Relaxed structures from a DFT study of the etch step (*Ge)2(*GeF)SiF + H(g) → (*Ge)(*GeF)SiHF + *Ge• (H• breaking the Si-Ge back bond, from the Si side) on Si0.5Ge0.5(100)-(2×1), with one F on each dimer atom

They can include metastable forms, forms that only their symmetry keeps from distorting, and reference structures, such as a clean host or a free molecule. Many lattices were held, and may come from another functional. Learned potentials proposed many of the starting structures, and made any amorphous part.

A slab (8 F, 28 Ge, 17 H and 28 Si atoms, net moment 1 μB), relaxed in r2SCAN+rVV10 with the first 32 atoms held:
81
Lattice="11.0667 0 0 0 11.0667 0 0 0 25" pbc="T T F"
H 3.598 0.842 6.015
H 9.121 0.841 6.005
H 4.704 1.916 6.021
H 10.257 1.954 6.036
H 0.807 3.582 6.037
H 6.372 3.599 6.016
H 1.93 4.685 6.029
H 7.483 4.721 6.046
H 9.133 6.326 6.044
H 3.584 6.371 6
H 4.724 7.489 6.036
H 10.237 7.505 6.044
H 0.831 9.102 6.049
H 6.342 9.119 6.042
H 1.928 10.234 6.016
H 7.467 10.225 6.018
Ge 2.767 0 6.959
Ge 8.3 0 6.959
Si 0 2.767 6.959
Ge 5.533 2.767 6.959
Ge 2.767 5.533 6.959
Si 8.3 5.533 6.959
Si 0 8.3 6.959
Si 5.533 8.3 6.959
Si 1.383 1.383 8.343
Ge 6.917 1.383 8.343
Si 4.15 4.15 8.343
Ge 9.683 4.15 8.343
Si 1.383 6.917 8.343
Si 6.917 6.917 8.343
Ge 4.15 9.683 8.343
Ge 9.683 9.683 8.343
Si 2.73 2.809 9.67
Si 0.054 5.516 9.705
Ge 5.525 5.535 9.741
Si 8.26 8.302 9.681
Si 5.546 11.053 9.721
Ge 0.01 0.028 9.768
Ge 8.324 2.75 9.788
Ge 2.75 8.279 9.751
Ge 4.118 1.397 11.004
Ge 9.669 6.909 10.991
Si 1.374 4.125 11.12
Si 6.934 4.168 11.086
Si 1.399 9.685 11.097
Si 9.71 1.394 11.201
Ge 4.136 6.918 11.248
Ge 6.909 9.665 11.156
Ge 5.533 2.788 12.416
Si 8.303 5.548 12.377
Ge 11.041 8.309 12.424
Si 2.78 11.055 12.386
Si 0.051 2.742 12.526
Ge 8.334 0.011 12.612
Si 5.554 8.301 12.63
Ge 2.69 5.48 12.657
Si 1.438 1.305 13.819
Ge 9.68 4.199 13.789
Si 6.992 6.848 13.846
Si 4.142 9.774 13.836
Si 9.764 9.674 13.92
Ge 6.851 1.419 13.965
Ge 4.219 4.121 14.005
Ge 1.211 6.923 14.018
Ge 2.272 8.89 15.044
Ge 3.267 2.172 15.124
Ge 7.815 3.353 15.129
Si 6.082 5.111 15.147
Ge 8.728 7.89 15.144
Si 0.504 10.624 15.082
Si 5.018 0.439 15.155
Si 10.705 6.65 15.845
F 10.475 5.194 16.469
F 5.37 0.007 16.646
F 5.751 5.553 16.644
F 7.964 8.534 16.591
F 0.159 11.033 16.586
F 2.748 8.513 16.69
F 2.744 2.55 16.751
F 8.243 2.928 16.768
H 0.195 7.477 16.946

A slab (8 F, 28 Ge, 17 H and 28 Si atoms, net moment 1 μB), relaxed in r2SCAN+rVV10 with the first 32 atoms held:
81
Lattice="11.0667 0 0 0 11.0667 0 0 0 25" pbc="T T F"
H 3.598 0.842 6.015
H 9.121 0.841 6.006
H 4.704 1.916 6.021
H 10.257 1.954 6.036
H 0.807 3.582 6.037
H 6.372 3.599 6.017
H 1.93 4.685 6.029
H 7.483 4.721 6.046
H 9.133 6.326 6.044
H 3.584 6.371 6
H 4.724 7.488 6.036
H 10.237 7.505 6.044
H 0.831 9.102 6.049
H 6.342 9.119 6.042
H 1.928 10.234 6.017
H 7.467 10.225 6.018
Ge 2.767 0 6.959
Ge 8.3 0 6.959
Si 0 2.767 6.959
Ge 5.533 2.767 6.959
Ge 2.767 5.533 6.959
Si 8.3 5.533 6.959
Si 0 8.3 6.959
Si 5.533 8.3 6.959
Si 1.383 1.383 8.343
Ge 6.917 1.383 8.343
Si 4.15 4.15 8.343
Ge 9.683 4.15 8.343
Si 1.383 6.917 8.343
Si 6.917 6.917 8.343
Ge 4.15 9.683 8.343
Ge 9.683 9.683 8.343
Si 2.73 2.809 9.669
Si 0.053 5.517 9.707
Ge 5.526 5.533 9.74
Si 8.263 8.301 9.684
Si 5.548 11.052 9.721
Ge 0.008 0.029 9.77
Ge 8.325 2.748 9.787
Ge 2.747 8.28 9.751
Ge 4.12 1.398 11.002
Ge 9.674 6.914 10.999
Si 1.375 4.124 11.12
Si 6.936 4.164 11.084
Si 1.397 9.686 11.1
Si 9.709 1.395 11.206
Ge 4.133 6.917 11.243
Ge 6.912 9.665 11.157
Ge 5.538 2.785 12.418
Si 8.302 5.547 12.375
Ge 11.049 8.311 12.441
Si 2.779 11.057 12.382
Si 0.05 2.748 12.532
Ge 8.34 0.006 12.62
Si 5.548 8.302 12.622
Ge 2.688 5.483 12.655
Si 1.43 1.294 13.82
Ge 9.689 4.22 13.8
Si 6.978 6.844 13.835
Si 4.13 9.767 13.827
Si 9.761 9.666 13.936
Ge 6.852 1.412 13.971
Ge 4.215 4.117 13.998
Ge 1.213 6.909 14.035
Ge 3.262 2.167 15.117
Ge 7.816 3.36 15.125
Si 6.073 5.109 15.144
Ge 8.711 7.871 15.132
Ge 2.278 8.88 15.067
Si 0.504 10.613 15.101
Si 5.01 0.43 15.151
Si 10.667 6.587 15.819
H 10.506 5.268 16.471
F 5.362 0.003 16.644
F 5.744 5.548 16.641
F 7.959 8.503 16.588
F 0.156 11.061 16.592
F 2.74 2.554 16.742
F 2.868 8.549 16.681
F 8.285 2.988 16.768
F 0.161 7.591 16.946
